Relaxed structures from a DFT study of GaCl3 adsorbed on fluorinated bixbyite In2O3(111), with 10.1 F per nm²

They can include metastable forms and reference structures, such as a clean host or a free molecule. Learned potentials proposed many of the starting structures, and made any amorphous part.

A slab (Cl3F18GaIn48O63), relaxed in r2SCAN+rVV10 with the first 40 atoms held:
133
Lattice="14.3236 0 0 -7.1618 12.4046 0 0 0 30" pbc="T T F"
O -0.072 6.263 5
O 1.769 9.211 5
O -1.705 9.331 5
O 3.417 6.011 5.369
O -3.668 6.436 5.37
O 0.243 12.359 5.369
O 10.505 0.03 5.508
O 8.788 2.981 5.468
O 1.933 3.287 5.507
O 5.347 3.3 5.468
O 7.343 6.12 5.468
O 9.039 9.083 5.508
In -0.003 8.268 5.784
In 6.966 1.944 5.857
In 9.152 5.06 5.857
In 5.36 5.396 5.857
In -1.804 5.543 5.966
In 3.259 8.071 5.965
In -1.462 11.191 5.966
In 10.611 2.016 6.104
In 3.6 2.203 6.105
In 1.517 5.307 6.093
In 7.268 8.181 6.105
In -3.327 8.433 6.094
In 1.802 11.065 6.093
In 0.326 2.225 6.333
In -5.4 11.005 6.333
In 5.066 11.575 6.333
O 1.904 0.682 6.372
O 12.775 1.308 6.37
O 6.798 10.41 6.373
O 5.116 0.781 6.595
O 11.085 4.04 6.595
O 5.277 7.579 6.595
O -0.346 4.232 6.854
O 3.665 9.989 6.854
O -3.326 10.585 6.854
O 1.596 7.308 7.069
O -1.633 7.364 7.07
O 0.03 10.133 7.069
O 7.254 2.198 7.911
O 5.405 5.052 7.941
O 8.808 5.16 7.921
O 10.549 1.808 8.208
O 3.45 2.369 8.202
O 7.454 8.182 8.234
O 1.978 11.603 8.345
O 1.924 4.917 8.368
O -3.922 8.301 8.372
O 0.304 2.002 8.497
O -5.616 11.145 8.485
O 5.313 11.672 8.469
In 5.355 1.285 8.757
In 12.578 1.349 8.775
In 10.51 4.043 8.754
In 5.581 7.077 8.809
In 6.861 10.189 8.823
In 2.056 0.856 8.856
In 7.155 4.076 8.93
In 0.019 4.186 8.986
In -3.593 10.321 8.983
In 3.557 10.324 8.973
In 8.732 1.152 9.085
In 1.795 6.969 9.133
In 8.933 6.961 9.131
In -2.046 7.401 9.127
In 0.244 10.476 9.134
In 3.781 4.259 9.181
O -1.957 3.404 9.532
O 5.174 9.034 9.54
O -3.246 12.351 9.532
O -0.264 6.333 9.618
O -1.606 9.489 9.57
O 6.86 0.092 9.653
O 1.812 9.043 9.732
O 10.798 5.94 9.778
O 5.54 3.079 9.914
O 8.921 3.256 9.946
O 7.092 5.928 9.911
O 3.822 6.426 9.861
O 1.719 0.81 10.939
O 12.721 0.929 10.886
O 7.163 10.44 10.964
O 3.711 10.803 11.033
O 9.083 0.837 11.142
O 3.198 3.668 11.096
O 0.124 4.004 11.116
O -3.852 10.207 11.144
O 8.794 7.523 11.223
F 1.747 6.326 11.317
O -1.981 7.488 11.55
O 0.109 10.556 11.56
In -1.63 2.96 11.661
F 5.896 7.447 11.748
In -1.785 9.533 11.738
In 0.056 0.008 11.827
In -0.318 6.151 11.819
In 5.343 9.526 11.771
In -3.695 12.345 11.778
In 7.169 0.212 11.86
In 10.565 6.473 11.945
In 1.964 9.613 11.903
O 5.257 0.982 12.02
In 4.953 3.009 12.014
F 7.089 3.601 12.016
In 7.423 5.908 11.965
In 10.892 0.198 12.067
In 9.124 2.926 12.066
In 3.743 6.501 12.075
F 5.322 5.156 12.212
In 8.782 9.407 12.154
F -2.154 4.972 12.359
O 9.258 4.995 12.442
In 1.658 3.481 12.459
F 0.418 8.109 12.531
O 3.588 8.502 12.452
O 11.018 2.227 12.632
F 0.002 1.983 12.928
F -5.47 11.456 13.007
F 5.525 11.604 12.967
F 2.912 1.926 13.132
F -2.299 11.007 13.075
F 7.007 9.199 13.24
F 2.336 11.341 13.194
F 7.934 1.565 13.309
F 2.915 5.001 13.315
F -4.079 8.247 13.258
F 0.349 4.996 13.439
F 7.185 5.926 14.064
Cl 5.308 3.303 14.615
Cl 4.436 6.914 14.906
Ga 5.89 5.359 15.266
Cl 6.763 5.244 17.185
